Relaxed structures from a DFT study of an adlayer of chd on Ru/Si-terminated CsCl-type RuSi(110)

They can include metastable forms and reference structures, such as a clean host or a free molecule. Learned potentials proposed many of the starting structures, and made any amorphous part.

A slab (C6H8Ru56Si56), relaxed in rev-vdW-DF2 with the first 56 atoms held:
126
Lattice="14.3579 0 0 -4.786 11.8446 0 0 0 25" pbc="T T F"
Si 3.59 0 6
Si 10.768 0 6
Ru 1.196 0.846 6
Ru 8.375 0.846 6
Si 5.982 1.692 6
Si 13.161 1.692 6
Ru 3.59 2.538 6
Ru 10.768 2.538 6
Si 1.196 3.384 6
Si 8.375 3.384 6
Ru -1.196 4.23 6
Ru 5.982 4.23 6
Si 3.59 5.076 6
Si 10.768 5.076 6
Ru 1.196 5.922 6
Ru 8.375 5.922 6
Si -1.196 6.768 6
Si 5.982 6.768 6
Ru 3.59 7.614 6
Ru 10.768 7.614 6
Si 1.197 8.46 6
Si 8.375 8.46 6
Ru -1.196 9.306 6
Ru 5.982 9.306 6
Si -3.59 10.152 6
Si 3.59 10.152 6
Ru 1.197 10.999 6
Ru 8.375 10.999 6
Si 0 0 8.072
Si 7.179 0 8.072
Ru 4.786 0.846 8.072
Ru 11.965 0.846 8.072
Si 2.393 1.692 8.072
Si 9.572 1.692 8.072
Ru 0 2.538 8.072
Ru 7.179 2.538 8.072
Si 4.786 3.384 8.072
Si 11.965 3.384 8.072
Ru 2.393 4.23 8.072
Ru 9.572 4.23 8.072
Si 0 5.076 8.072
Si 7.179 5.076 8.072
Ru -2.393 5.922 8.072
Ru 4.786 5.922 8.072
Si 2.393 6.768 8.072
Si 9.572 6.768 8.072
Ru 0 7.614 8.072
Ru 7.179 7.614 8.072
Si -2.393 8.46 8.072
Si 4.786 8.46 8.072
Ru 2.393 9.306 8.072
Ru 9.572 9.306 8.072
Si 0 10.152 8.072
Si 7.179 10.152 8.072
Ru -2.393 10.999 8.072
Ru 4.786 10.999 8.072
Ru 1.18 0.837 10.089
Ru 8.409 0.806 10.124
Ru 3.58 2.523 10.087
Ru 10.798 2.497 10.125
Ru -1.206 4.227 10.087
Ru 5.968 4.231 10.076
Ru 1.198 5.922 10.082
Ru 8.376 5.923 10.066
Ru 3.599 7.622 10.089
Ru 10.784 7.613 10.079
Ru -1.188 9.32 10.087
Ru 5.951 9.346 10.126
Ru 1.209 11.01 10.087
Ru 8.345 11.04 10.126
Si 3.589 0 10.19
Si 5.971 1.692 10.178
Si 13.171 1.697 10.221
Si 1.197 3.386 10.174
Si 8.362 3.4 10.175
Si 3.586 5.076 10.187
Si 10.772 5.089 10.178
Si -1.193 6.768 10.187
Si 5.981 6.755 10.18
Si 8.391 8.441 10.174
Si 1.196 8.459 10.173
Si 3.582 10.143 10.22
Si -3.579 10.151 10.18
Si 10.766 0.003 10.264
Ru 4.791 0.846 12.129
Ru 7.161 2.545 12.104
Ru 0.03 2.566 12.129
Ru 2.393 4.226 12.117
Ru 9.573 4.252 12.103
Ru -2.393 5.924 12.127
Ru 4.784 5.919 12.125
Ru 0.002 7.616 12.117
Ru 7.177 7.59 12.106
Ru 2.361 9.283 12.128
Ru 9.59 9.299 12.107
Si 7.225 10.082 12.136
Ru -2.397 11 12.127
Si 9.538 1.743 12.164
Si 11.979 3.407 12.248
Si 2.375 11.836 12.244
Si 0.02 0.015 12.251
Ru 11.939 0.853 12.332
Si 2.42 1.699 12.302
Si 4.776 3.384 12.302
Si 0.015 5.101 12.31
Si 7.175 5.064 12.305
Si 2.379 6.743 12.311
Si 9.575 6.779 12.306
Si 4.764 8.437 12.254
Si -2.382 8.459 12.3
Si -0.026 10.145 12.3
Ru 4.794 11.021 12.332
C 5.746 10.893 14.424
C 6.956 11.745 14.422
C 11.633 1.293 14.596
H 8.271 1.55 14.647
H 5.895 9.833 14.644
H 7.904 11.246 14.637
C 4.473 11.466 14.599
H 10.158 2.879 14.668
H 12.552 1.821 14.866
H 3.665 10.781 14.87
C 9.101 1.022 15.153
C 10.37 1.911 15.16
H 8.755 0.891 16.194
H 10.613 2.175 16.206

A slab (C6H8Ru56Si56), relaxed in rev-vdW-DF2 with the first 56 atoms held:
126
Lattice="14.3579 0 0 -4.786 11.8446 0 0 0 25" pbc="T T F"
Si 3.59 0 6
Si 10.768 0 6
Ru 1.196 0.846 6
Ru 8.375 0.846 6
Si 5.982 1.692 6
Si 13.161 1.692 6
Ru 3.59 2.538 6
Ru 10.768 2.538 6
Si 1.196 3.384 6
Si 8.375 3.384 6
Ru -1.196 4.23 6
Ru 5.982 4.23 6
Si 3.59 5.076 6
Si 10.768 5.076 6
Ru 1.196 5.922 6
Ru 8.375 5.922 6
Si -1.196 6.768 6
Si 5.982 6.768 6
Ru 3.59 7.614 6
Ru 10.768 7.614 6
Si 1.197 8.46 6
Si 8.375 8.46 6
Ru -1.196 9.306 6
Ru 5.982 9.306 6
Si -3.59 10.152 6
Si 3.59 10.152 6
Ru 1.197 10.999 6
Ru 8.375 10.999 6
Si 0 0 8.072
Si 7.179 0 8.072
Ru 4.786 0.846 8.072
Ru 11.965 0.846 8.072
Si 2.393 1.692 8.072
Si 9.572 1.692 8.072
Ru 0 2.538 8.072
Ru 7.179 2.538 8.072
Si 4.786 3.384 8.072
Si 11.965 3.384 8.072
Ru 2.393 4.23 8.072
Ru 9.572 4.23 8.072
Si 0 5.076 8.072
Si 7.179 5.076 8.072
Ru -2.393 5.922 8.072
Ru 4.786 5.922 8.072
Si 2.393 6.768 8.072
Si 9.572 6.768 8.072
Ru 0 7.614 8.072
Ru 7.179 7.614 8.072
Si -2.393 8.46 8.072
Si 4.786 8.46 8.072
Ru 2.393 9.306 8.072
Ru 9.572 9.306 8.072
Si 0 10.152 8.072
Si 7.179 10.152 8.072
Ru -2.393 10.999 8.072
Ru 4.786 10.999 8.072
Ru 1.205 0.842 10.092
Ru 8.367 0.835 10.082
Ru 3.618 2.491 10.136
Ru 10.761 2.53 10.085
Ru -1.201 4.221 10.087
Ru 5.97 4.224 10.085
Ru 1.186 5.928 10.078
Ru 8.369 5.921 10.08
Ru 3.596 7.609 10.076
Ru 10.775 7.61 10.083
Ru -1.198 9.317 10.094
Ru 5.985 9.314 10.085
Ru 1.159 11.045 10.138
Ru 8.381 11.003 10.086
Si 10.768 0.001 10.185
Si 5.981 1.695 10.229
Si 13.161 1.691 10.185
Si 1.186 3.388 10.184
Si 8.38 3.388 10.17
Si 3.587 5.091 10.18
Si 10.768 5.075 10.184
Si -1.196 6.763 10.185
Si 5.984 6.771 10.186
Si 1.198 8.45 10.182
Si 8.374 8.457 10.179
Si -3.597 10.146 10.178
Si 3.601 10.149 10.18
Si -1.197 11.84 10.22
Ru 11.964 0.846 12.123
Ru 0 2.534 12.129
Ru 7.217 2.562 12.118
Ru 2.389 4.249 12.104
Ru 9.571 4.237 12.117
Ru -2.389 5.91 12.123
Ru 4.789 5.93 12.125
Ru -0.007 7.617 12.126
Ru 7.178 7.619 12.12
Ru 2.406 9.294 12.103
Ru 9.564 9.287 12.116
Ru -2.415 10.989 12.142
Ru 4.792 11 12.127
Si 2.38 1.712 12.224
Si 4.804 3.422 12.218
Si 0.005 10.129 12.241
Si 2.425 11.842 12.205
Si 9.598 1.708 12.308
Si 11.959 3.378 12.293
Si 0.001 5.074 12.297
Si 7.196 5.099 12.312
Si 2.394 6.772 12.302
Si 9.567 6.759 12.3
Si -2.41 8.429 12.265
Si 4.794 8.468 12.298
Si 7.178 10.149 12.295
Si 9.544 11.83 12.273
Ru 4.776 0.848 12.355
H -2.219 10.835 14.21
C 5.409 0.593 14.605
H 6.367 1.119 14.633
C 4.227 1.365 14.592
H 4.338 2.45 14.666
H 2.076 1.28 14.963
C 0.597 11.085 15.158
C 3.015 0.817 15.308
H 1.553 10.573 15.296
C -1.864 11.142 15.261
C -0.561 10.479 15.51
H -0.549 9.461 15.908
H -2.667 10.763 15.911
H 3.137 1.127 16.366

A slab (C12H16Ru56Si56), relaxed in rev-vdW-DF2 with the first 56 atoms held:
140
Lattice="14.3579 0 0 -4.786 11.8446 0 0 0 25" pbc="T T F"
Si 3.59 0 6
Si 10.768 0 6
Ru 1.196 0.846 6
Ru 8.375 0.846 6
Si 5.982 1.692 6
Si 13.161 1.692 6
Ru 3.59 2.538 6
Ru 10.768 2.538 6
Si 1.196 3.384 6
Si 8.375 3.384 6
Ru -1.196 4.23 6
Ru 5.982 4.23 6
Si 3.59 5.076 6
Si 10.768 5.076 6
Ru 1.196 5.922 6
Ru 8.375 5.922 6
Si -1.196 6.768 6
Si 5.982 6.768 6
Ru 3.59 7.614 6
Ru 10.768 7.614 6
Si 1.197 8.46 6
Si 8.375 8.46 6
Ru -1.196 9.306 6
Ru 5.982 9.306 6
Si -3.59 10.152 6
Si 3.59 10.152 6
Ru 1.197 10.999 6
Ru 8.375 10.999 6
Si 0 0 8.072
Si 7.179 0 8.072
Ru 4.786 0.846 8.072
Ru 11.965 0.846 8.072
Si 2.393 1.692 8.072
Si 9.572 1.692 8.072
Ru 0 2.538 8.072
Ru 7.179 2.538 8.072
Si 4.786 3.384 8.072
Si 11.965 3.384 8.072
Ru 2.393 4.23 8.072
Ru 9.572 4.23 8.072
Si 0 5.076 8.072
Si 7.179 5.076 8.072
Ru -2.393 5.922 8.072
Ru 4.786 5.922 8.072
Si 2.393 6.768 8.072
Si 9.572 6.768 8.072
Ru 0 7.614 8.072
Ru 7.179 7.614 8.072
Si -2.393 8.46 8.072
Si 4.786 8.46 8.072
Ru 2.393 9.306 8.072
Ru 9.572 9.306 8.072
Si 0 10.152 8.072
Si 7.179 10.152 8.072
Ru -2.393 10.999 8.072
Ru 4.786 10.999 8.072
Ru 1.238 0.818 10.129
Ru 8.333 0.875 10.129
Ru 3.594 2.539 10.096
Ru 10.721 2.581 10.123
Ru -1.216 4.216 10.07
Ru 6.014 4.187 10.123
Ru 1.201 5.906 10.078
Ru 8.411 5.884 10.128
Ru 3.585 7.631 10.078
Ru 10.734 7.653 10.128
Ru 6.002 9.32 10.07
Ru -1.229 9.35 10.123
Ru 1.192 10.998 10.096
Ru 8.423 10.955 10.123
Si 3.598 0.009 10.203
Si 5.973 1.684 10.204
Si 13.158 1.708 10.166
Si 1.194 3.397 10.184
Si 3.58 5.079 10.177
Si 10.776 5.07 10.214
Si -1.183 6.752 10.159
Si 5.969 6.785 10.159
Si 1.206 8.459 10.177
Si 8.368 8.466 10.215
Si 3.592 10.139 10.184
Si 5.986 11.829 10.166
Si 8.369 3.387 10.262
Si -3.583 10.149 10.262
Si 14.32 0.069 12.139
Ru 4.786 0.846 12.143
Ru 11.965 0.846 12.087
Si 9.61 1.623 12.139
Ru 0.003 2.563 12.111
Ru 2.398 4.235 12.13
Ru -2.352 5.927 12.109
Ru 4.773 5.934 12.096
Ru 0.013 7.603 12.096
Ru 7.139 7.609 12.11
Ru 2.389 9.302 12.13
Ru 4.783 10.974 12.111
Si 7.133 5.111 12.177
Si 9.572 6.768 12.211
Si -2.346 8.426 12.177
Si 2.395 1.714 12.254
Ru 7.185 2.558 12.33
Si 4.777 3.405 12.251
Si 11.985 3.39 12.253
Ru 9.535 4.239 12.341
Si 0.033 5.099 12.341
Si 2.393 6.769 12.311
Si 4.753 8.438 12.341
Ru 9.61 9.296 12.341
Si 0.008 10.132 12.251
Si 7.16 10.147 12.253
Ru -2.4 10.98 12.33
Si 2.391 11.823 12.254
C 8.145 2.418 14.414
C 9.347 3.281 14.423
C 9.795 10.249 14.424
C -3.366 11.119 14.413
H 1.254 0.333 14.626
H 8.304 1.359 14.628
H 10.299 2.79 14.639
C 6.866 2.981 14.594
C 9.227 4.672 14.603
H 7.716 6.229 14.637
H -2.91 7.313 14.633
C 9.925 8.858 14.604
C -2.083 10.565 14.594
H 8.84 10.733 14.642
H 5.851 4.893 14.699
H -1.054 8.661 14.704
H 6.065 2.287 14.865
H 10.142 5.202 14.882
H 9.014 8.321 14.882
H -1.288 11.266 14.864
C 6.702 4.37 15.176
C 7.954 5.281 15.16
C -3.155 8.257 15.159
C -1.91 9.178 15.178
H 6.388 4.216 16.225
H 8.19 5.577 16.199
H 10.969 7.956 16.197
H -1.602 9.337 16.227

A slab (C12H16Ru56Si56), relaxed in rev-vdW-DF2 with the first 56 atoms held:
140
Lattice="14.3579 0 0 -4.786 11.8446 0 0 0 25" pbc="T T F"
Si 3.59 0 6
Si 10.768 0 6
Ru 1.196 0.846 6
Ru 8.375 0.846 6
Si 5.982 1.692 6
Si 13.161 1.692 6
Ru 3.59 2.538 6
Ru 10.768 2.538 6
Si 1.196 3.384 6
Si 8.375 3.384 6
Ru -1.196 4.23 6
Ru 5.982 4.23 6
Si 3.59 5.076 6
Si 10.768 5.076 6
Ru 1.196 5.922 6
Ru 8.375 5.922 6
Si -1.196 6.768 6
Si 5.982 6.768 6
Ru 3.59 7.614 6
Ru 10.768 7.614 6
Si 1.197 8.46 6
Si 8.375 8.46 6
Ru -1.196 9.306 6
Ru 5.982 9.306 6
Si -3.59 10.152 6
Si 3.59 10.152 6
Ru 1.197 10.999 6
Ru 8.375 10.999 6
Si 0 0 8.072
Si 7.179 0 8.072
Ru 4.786 0.846 8.072
Ru 11.965 0.846 8.072
Si 2.393 1.692 8.072
Si 9.572 1.692 8.072
Ru 0 2.538 8.072
Ru 7.179 2.538 8.072
Si 4.786 3.384 8.072
Si 11.965 3.384 8.072
Ru 2.393 4.23 8.072
Ru 9.572 4.23 8.072
Si 0 5.076 8.072
Si 7.179 5.076 8.072
Ru -2.393 5.922 8.072
Ru 4.786 5.922 8.072
Si 2.393 6.768 8.072
Si 9.572 6.768 8.072
Ru 0 7.614 8.072
Ru 7.179 7.614 8.072
Si -2.393 8.46 8.072
Si 4.786 8.46 8.072
Ru 2.393 9.306 8.072
Ru 9.572 9.306 8.072
Si 0 10.152 8.072
Si 7.179 10.152 8.072
Ru -2.393 10.999 8.072
Ru 4.786 10.999 8.072
Ru 1.22 0.79 10.125
Ru 8.399 0.789 10.124
Ru 3.562 2.531 10.078
Ru 10.741 2.537 10.079
Ru -1.195 4.23 10.063
Ru 5.981 4.231 10.063
Ru 1.224 5.929 10.078
Ru 8.403 5.924 10.079
Ru 3.566 7.67 10.125
Ru 10.745 7.671 10.125
Ru -1.219 9.358 10.131
Ru 5.967 9.355 10.134
Ru 1.219 10.947 10.131
Ru 8.39 10.95 10.134
Si 3.587 0.009 10.216
Si 10.771 0.006 10.219
Si 5.971 1.71 10.159
Si 13.148 1.714 10.159
Si 1.193 3.402 10.182
Si 8.374 3.401 10.181
Si 3.593 5.059 10.182
Si 10.77 5.059 10.181
Si 5.996 6.746 10.16
Si -1.185 6.75 10.159
Si 1.199 8.451 10.216
Si 8.373 8.454 10.22
Si -3.588 10.15 10.266
Si 3.588 10.155 10.266
Ru 4.806 0.889 12.11
Ru 11.981 0.897 12.113
Ru 0 2.552 12.099
Ru 7.176 2.551 12.095
Ru 2.393 4.23 12.128
Ru 9.572 4.23 12.133
Ru 4.786 5.909 12.099
Ru 11.968 5.909 12.095
Ru -0.02 7.572 12.11
Ru 7.163 7.563 12.114
Si 7.163 0.053 12.178
Si 14.327 0.071 12.151
Si 2.405 1.712 12.244
Si 9.573 1.713 12.236
Si 2.381 6.749 12.244
Si 9.572 6.748 12.236
Si -2.377 8.408 12.178
Si 4.817 8.39 12.151
Si 0 10.152 12.213
Si 7.179 10.153 12.227
Ru 2.401 9.336 12.346
Ru 9.597 9.31 12.343
Ru -2.401 10.97 12.346
Ru 4.761 10.996 12.343
Si 4.807 3.407 12.352
Si 11.989 3.41 12.351
Si -0.021 5.053 12.352
Si 7.155 5.051 12.351
C 3.359 9.202 14.432
C 4.568 10.054 14.43
C 9.789 10.252 14.43
C -3.36 11.104 14.432
H -1.109 8.596 14.636
C 9.902 8.858 14.602
H 5.516 9.555 14.647
C 2.083 9.774 14.604
C -2.084 10.533 14.605
H 8.842 10.751 14.648
C 4.456 11.448 14.601
H 1.11 11.712 14.632
H 1.276 0.319 14.654
H 7.771 1.19 14.7
H 11.375 7.273 14.7
H 3.509 8.143 14.654
H 10.16 0.137 14.864
H 8.984 8.324 14.865
H 1.281 9.084 14.881
H -1.282 11.224 14.881
C 7.982 0.215 15.179
C -3.196 8.247 15.179
C -1.925 9.132 15.161
C 1.924 11.176 15.159
H 8.228 0.46 16.228
H 10.917 8.001 16.229
H -1.564 9.257 16.199
H 1.562 11.053 16.196

A slab (C12H16Ru56Si56), relaxed in rev-vdW-DF2 with the first 56 atoms held:
140
Lattice="14.3579 0 0 -4.786 11.8446 0 0 0 25" pbc="T T F"
Si 3.59 0 6
Si 10.768 0 6
Ru 1.196 0.846 6
Ru 8.375 0.846 6
Si 5.982 1.692 6
Si 13.161 1.692 6
Ru 3.59 2.538 6
Ru 10.768 2.538 6
Si 1.196 3.384 6
Si 8.375 3.384 6
Ru -1.196 4.23 6
Ru 5.982 4.23 6
Si 3.59 5.076 6
Si 10.768 5.076 6
Ru 1.196 5.922 6
Ru 8.375 5.922 6
Si -1.196 6.768 6
Si 5.982 6.768 6
Ru 3.59 7.614 6
Ru 10.768 7.614 6
Si 1.197 8.46 6
Si 8.375 8.46 6
Ru -1.196 9.306 6
Ru 5.982 9.306 6
Si -3.59 10.152 6
Si 3.59 10.152 6
Ru 1.197 10.999 6
Ru 8.375 10.999 6
Si 0 0 8.072
Si 7.179 0 8.072
Ru 4.786 0.846 8.072
Ru 11.965 0.846 8.072
Si 2.393 1.692 8.072
Si 9.572 1.692 8.072
Ru 0 2.538 8.072
Ru 7.179 2.538 8.072
Si 4.786 3.384 8.072
Si 11.965 3.384 8.072
Ru 2.393 4.23 8.072
Ru 9.572 4.23 8.072
Si 0 5.076 8.072
Si 7.179 5.076 8.072
Ru -2.393 5.922 8.072
Ru 4.786 5.922 8.072
Si 2.393 6.768 8.072
Si 9.572 6.768 8.072
Ru 0 7.614 8.072
Ru 7.179 7.614 8.072
Si -2.393 8.46 8.072
Si 4.786 8.46 8.072
Ru 2.393 9.306 8.072
Ru 9.572 9.306 8.072
Si 0 10.152 8.072
Si 7.179 10.152 8.072
Ru -2.393 10.999 8.072
Ru 4.786 10.999 8.072
Ru 1.234 0.812 10.132
Ru 8.381 0.832 10.081
Ru 3.551 2.571 10.132
Ru 10.763 2.552 10.081
Ru -1.183 4.244 10.068
Ru 5.951 4.273 10.124
Ru 1.246 5.88 10.118
Ru 8.366 5.919 10.096
Ru 3.63 7.585 10.128
Ru 10.727 7.644 10.128
Ru -1.246 9.349 10.118
Ru 5.991 9.31 10.097
Ru 1.183 10.985 10.068
Ru 8.406 10.954 10.124
Si 10.76 0.003 10.181
Si 5.999 1.672 10.158
Si 13.144 1.712 10.158
Si 1.189 3.385 10.215
Si 8.383 3.38 10.181
Si 10.768 5.063 10.182
Si -1.197 6.755 10.164
Si 5.994 6.772 10.204
Si 1.197 8.474 10.165
Si 8.363 8.457 10.204
Si 3.59 10.165 10.183
Si -1.189 11.843 10.215
Si 3.591 5.08 10.262
Si -3.591 10.149 10.262
Si 14.302 0.056 12.149
Ru 4.829 0.844 12.112
Ru 11.953 0.856 12.101
Ru -0.044 2.54 12.112
Ru 7.191 2.527 12.101
Si 4.841 3.328 12.15
Ru 9.571 4.228 12.13
Ru 11.963 5.902 12.108
Ru 0 7.615 12.078
Ru 7.178 7.615 12.144
Ru 2.395 9.325 12.109
Ru 4.786 11.001 12.131
Si 2.393 1.692 12.225
Si -0.018 5.081 12.242
Si 9.579 6.747 12.248
Si 2.365 6.817 12.168
Si -2.365 8.412 12.167
Si 4.777 8.481 12.248
Si 0.018 10.148 12.243
Si 7.209 0.02 12.342
Si 9.572 1.692 12.308
Si 11.933 3.363 12.342
Ru 2.408 4.255 12.338
Si 7.19 5.065 12.256
Ru 4.763 5.926 12.33
Ru 9.595 9.3 12.331
Si 7.168 10.164 12.256
Ru -2.409 10.973 12.339
C 3.36 4.135 14.428
C 4.566 4.99 14.422
C 9.789 10.236 14.422
C -3.363 11.092 14.429
H 1.266 0.306 14.648
H 3.515 3.076 14.648
H 5.515 4.496 14.643
C 2.083 4.703 14.6
C 4.45 6.384 14.591
C 9.906 8.842 14.591
C -2.086 10.525 14.601
H 8.839 10.729 14.643
H 1.086 6.624 14.658
H 11.394 7.268 14.653
H 2.965 7.96 14.654
H -1.086 8.606 14.659
H 1.276 4.015 14.869
H 5.366 6.915 14.864
H 8.99 8.31 14.864
H -1.279 11.214 14.87
C 1.923 6.101 15.16
C 3.186 6.999 15.156
C -3.186 8.229 15.156
C -1.923 9.127 15.161
H 1.587 5.966 16.205
H 3.429 7.275 16.199
H 10.93 7.952 16.198
H -1.588 9.262 16.205

A slab (C12H16Ru56Si56), relaxed in rev-vdW-DF2 with the first 56 atoms held:
140
Lattice="14.3579 0 0 -4.786 11.8446 0 0 0 25" pbc="T T F"
Si 3.59 0 6
Si 10.768 0 6
Ru 1.196 0.846 6
Ru 8.375 0.846 6
Si 5.982 1.692 6
Si 13.161 1.692 6
Ru 3.59 2.538 6
Ru 10.768 2.538 6
Si 1.196 3.384 6
Si 8.375 3.384 6
Ru -1.196 4.23 6
Ru 5.982 4.23 6
Si 3.59 5.076 6
Si 10.768 5.076 6
Ru 1.196 5.922 6
Ru 8.375 5.922 6
Si -1.196 6.768 6
Si 5.982 6.768 6
Ru 3.59 7.614 6
Ru 10.768 7.614 6
Si 1.197 8.46 6
Si 8.375 8.46 6
Ru -1.196 9.306 6
Ru 5.982 9.306 6
Si -3.59 10.152 6
Si 3.59 10.152 6
Ru 1.197 10.999 6
Ru 8.375 10.999 6
Si 0 0 8.072
Si 7.179 0 8.072
Ru 4.786 0.846 8.072
Ru 11.965 0.846 8.072
Si 2.393 1.692 8.072
Si 9.572 1.692 8.072
Ru 0 2.538 8.072
Ru 7.179 2.538 8.072
Si 4.786 3.384 8.072
Si 11.965 3.384 8.072
Ru 2.393 4.23 8.072
Ru 9.572 4.23 8.072
Si 0 5.076 8.072
Si 7.179 5.076 8.072
Ru -2.393 5.922 8.072
Ru 4.786 5.922 8.072
Si 2.393 6.768 8.072
Si 9.572 6.768 8.072
Ru 0 7.614 8.072
Ru 7.179 7.614 8.072
Si -2.393 8.46 8.072
Si 4.786 8.46 8.072
Ru 2.393 9.306 8.072
Ru 9.572 9.306 8.072
Si 0 10.152 8.072
Si 7.179 10.152 8.072
Ru -2.393 10.999 8.072
Ru 4.786 10.999 8.072
Ru 1.222 0.789 10.127
Ru 8.401 0.789 10.127
Ru 3.561 2.532 10.078
Ru 10.74 2.532 10.078
Ru -1.198 4.23 10.064
Ru 5.981 4.23 10.064
Ru 1.225 5.924 10.077
Ru 8.404 5.924 10.077
Ru 3.566 7.675 10.128
Ru 10.745 7.675 10.128
Ru -1.212 9.352 10.131
Ru 5.967 9.352 10.131
Ru 1.215 10.949 10.132
Ru 8.394 10.949 10.132
Si 3.59 0.01 10.219
Si 10.769 0.01 10.219
Si 5.97 1.715 10.158
Si 13.149 1.715 10.158
Si 1.194 3.402 10.182
Si 8.373 3.402 10.182
Si 3.593 5.059 10.181
Si 10.772 5.059 10.181
Si -1.182 6.751 10.16
Si 5.997 6.751 10.16
Si 1.195 8.456 10.213
Si 8.374 8.456 10.213
Si -3.586 10.151 10.268
Si 3.593 10.151 10.268
Ru 4.805 0.9 12.113
Ru 11.983 0.9 12.113
Ru 0.001 2.554 12.099
Ru 7.18 2.554 12.099
Ru 2.399 4.231 12.131
Ru 9.578 4.231 12.131
Ru -2.39 5.917 12.095
Ru 4.789 5.917 12.095
Ru -0.008 7.565 12.111
Ru 7.171 7.565 12.111
Si 7.146 0.072 12.152
Si 14.325 0.072 12.152
Si 2.402 1.713 12.24
Si 9.581 1.713 12.24
Si 2.394 6.751 12.239
Si 9.573 6.751 12.239
Si -2.371 8.411 12.177
Si 4.808 8.411 12.177
Si 0.006 10.149 12.219
Si 7.185 10.149 12.219
Ru 2.417 9.324 12.35
Ru 9.595 9.324 12.35
Ru -2.387 10.963 12.342
Ru 4.792 10.963 12.342
Si 4.816 3.416 12.352
Si 11.995 3.416 12.352
Si -0.021 5.052 12.351
Si 7.158 5.052 12.351
C 2.64 10.25 14.441
C 9.819 10.251 14.441
C -3.337 11.112 14.427
C 3.842 11.112 14.427
H 1.292 0.327 14.644
H 8.471 0.327 14.644
C 2.764 8.858 14.611
C 9.942 8.859 14.611
C -2.055 10.55 14.594
C 5.124 10.55 14.594
H -2.92 7.291 14.667
H 4.26 7.291 14.667
H -1.051 8.629 14.658
H 6.129 8.63 14.658
H 1.691 10.742 14.668
H 8.87 10.743 14.668
H 1.853 8.316 14.883
H 9.031 8.317 14.883
H -1.256 11.248 14.862
H 5.923 11.249 14.862
C -3.143 8.252 15.168
C 4.037 8.252 15.168
C -1.884 9.155 15.164
C 5.295 9.156 15.164
H 3.802 7.978 16.212
H 10.979 7.978 16.212
H -1.545 9.296 16.207
H 5.634 9.297 16.207

A slab (C18H24Ru56Si56), relaxed in rev-vdW-DF2 with the first 56 atoms held:
154
Lattice="14.3579 0 0 -4.786 11.8446 0 0 0 25" pbc="T T F"
Si 3.59 0 6
Si 10.768 0 6
Ru 1.196 0.846 6
Ru 8.375 0.846 6
Si 5.982 1.692 6
Si 13.161 1.692 6
Ru 3.59 2.538 6
Ru 10.768 2.538 6
Si 1.196 3.384 6
Si 8.375 3.384 6
Ru -1.196 4.23 6
Ru 5.982 4.23 6
Si 3.59 5.076 6
Si 10.768 5.076 6
Ru 1.196 5.922 6
Ru 8.375 5.922 6
Si -1.196 6.768 6
Si 5.982 6.768 6
Ru 3.59 7.614 6
Ru 10.768 7.614 6
Si 1.197 8.46 6
Si 8.375 8.46 6
Ru -1.196 9.306 6
Ru 5.982 9.306 6
Si -3.59 10.152 6
Si 3.59 10.152 6
Ru 1.197 10.999 6
Ru 8.375 10.999 6
Si 0 0 8.072
Si 7.179 0 8.072
Ru 4.786 0.846 8.072
Ru 11.965 0.846 8.072
Si 2.393 1.692 8.072
Si 9.572 1.692 8.072
Ru 0 2.538 8.072
Ru 7.179 2.538 8.072
Si 4.786 3.384 8.072
Si 11.965 3.384 8.072
Ru 2.393 4.23 8.072
Ru 9.572 4.23 8.072
Si 0 5.076 8.072
Si 7.179 5.076 8.072
Ru -2.393 5.922 8.072
Ru 4.786 5.922 8.072
Si 2.393 6.768 8.072
Si 9.572 6.768 8.072
Ru 0 7.614 8.072
Ru 7.179 7.614 8.072
Si -2.393 8.46 8.072
Si 4.786 8.46 8.072
Ru 2.393 9.306 8.072
Ru 9.572 9.306 8.072
Si 0 10.152 8.072
Si 7.179 10.152 8.072
Ru -2.393 10.999 8.072
Ru 4.786 10.999 8.072
Ru 1.212 0.79 10.135
Ru 8.41 0.769 10.124
Ru 3.617 2.488 10.123
Ru 10.798 2.486 10.107
Si 1.182 3.406 10.144
Si 8.376 3.383 10.133
Ru -1.213 4.24 10.079
Ru 5.935 4.264 10.113
Ru 1.213 5.936 10.067
Ru 8.331 5.985 10.12
Ru 3.643 7.576 10.128
Ru 10.776 7.607 10.091
Ru -1.23 9.349 10.127
Ru 8.348 11.044 10.149
Ru 1.159 11.051 10.132
Si 5.973 1.688 10.187
Si 13.166 1.701 10.213
Si 3.572 5.083 10.206
Si 10.785 5.093 10.159
Si -1.189 6.755 10.184
Si 1.199 8.447 10.154
Si 8.392 8.464 10.188
Ru 5.995 9.312 10.173
Si -3.597 10.146 10.208
Si 3.585 10.143 10.198
Si 10.772 0.004 10.269
Si 5.981 6.759 10.266
Si -1.203 11.838 10.267
Si 9.555 1.761 12.148
Ru 7.198 2.532 12.066
Ru 0.025 2.586 12.103
Ru 2.35 4.225 12.098
Ru 9.582 4.252 12.054
Ru -2.386 5.92 12.134
Ru 0.009 7.603 12.1
Ru 2.366 9.281 12.1
Ru 9.571 9.283 12.136
Si 0.002 0.026 12.247
Si 2.352 1.753 12.164
Si 4.774 3.368 12.2
Si 11.981 3.418 12.227
Si 7.214 5.019 12.151
Si -2.378 8.442 12.238
Si 4.723 8.505 12.157
Si 0.013 10.104 12.183
Si 7.225 10.098 12.175
Si 2.384 11.83 12.213
Ru 11.932 0.894 12.343
Ru 4.81 5.881 12.337
Si 2.362 6.747 12.298
Si 9.589 6.762 12.259
Ru -2.369 10.987 12.343
Ru 4.748 0.831 12.355
Si 0.002 5.088 12.376
Ru 7.137 7.566 12.361
Ru 4.835 11.039 12.37
C 2.607 0.078 14.431
C 11.73 0.069 14.447
C 3.812 0.935 14.44
C 5.013 6.691 14.437
C 6.239 7.512 14.447
H 8.295 1.771 14.518
C 5.723 11.087 14.46
C 5.092 0.369 14.606
H 1.658 0.572 14.65
C 11.629 1.466 14.586
H 10.181 3.072 14.643
H 6.563 3.693 14.576
H 8.462 4.983 14.579
C 5.104 5.294 14.577
C 7.509 6.928 14.604
H 1.286 10.28 14.628
C -2.059 10.528 14.598
C 4.447 11.663 14.604
H 3.653 1.991 14.672
H 4.078 7.201 14.682
H -0.578 8.949 14.696
H 7.882 11.408 14.688
H 12.547 2.002 14.842
H 4.179 4.771 14.838
H 6.11 8.546 14.75
H 5.856 10.057 14.778
H 5.894 1.06 14.883
H 8.319 7.598 14.904
H -2.974 9.991 14.865
H 3.643 10.985 14.904
C 9.078 1.241 15.099
C 10.367 2.099 15.137
C 6.364 4.643 15.114
C 7.649 5.511 15.116
C -0.796 9.922 15.177
C 0.471 10.811 15.159
H 8.671 1.164 16.125
H 10.6 2.348 16.189
H 6.131 4.347 16.154
H 8.011 5.607 16.157
H -1.041 9.673 16.227
H 0.834 10.934 16.197
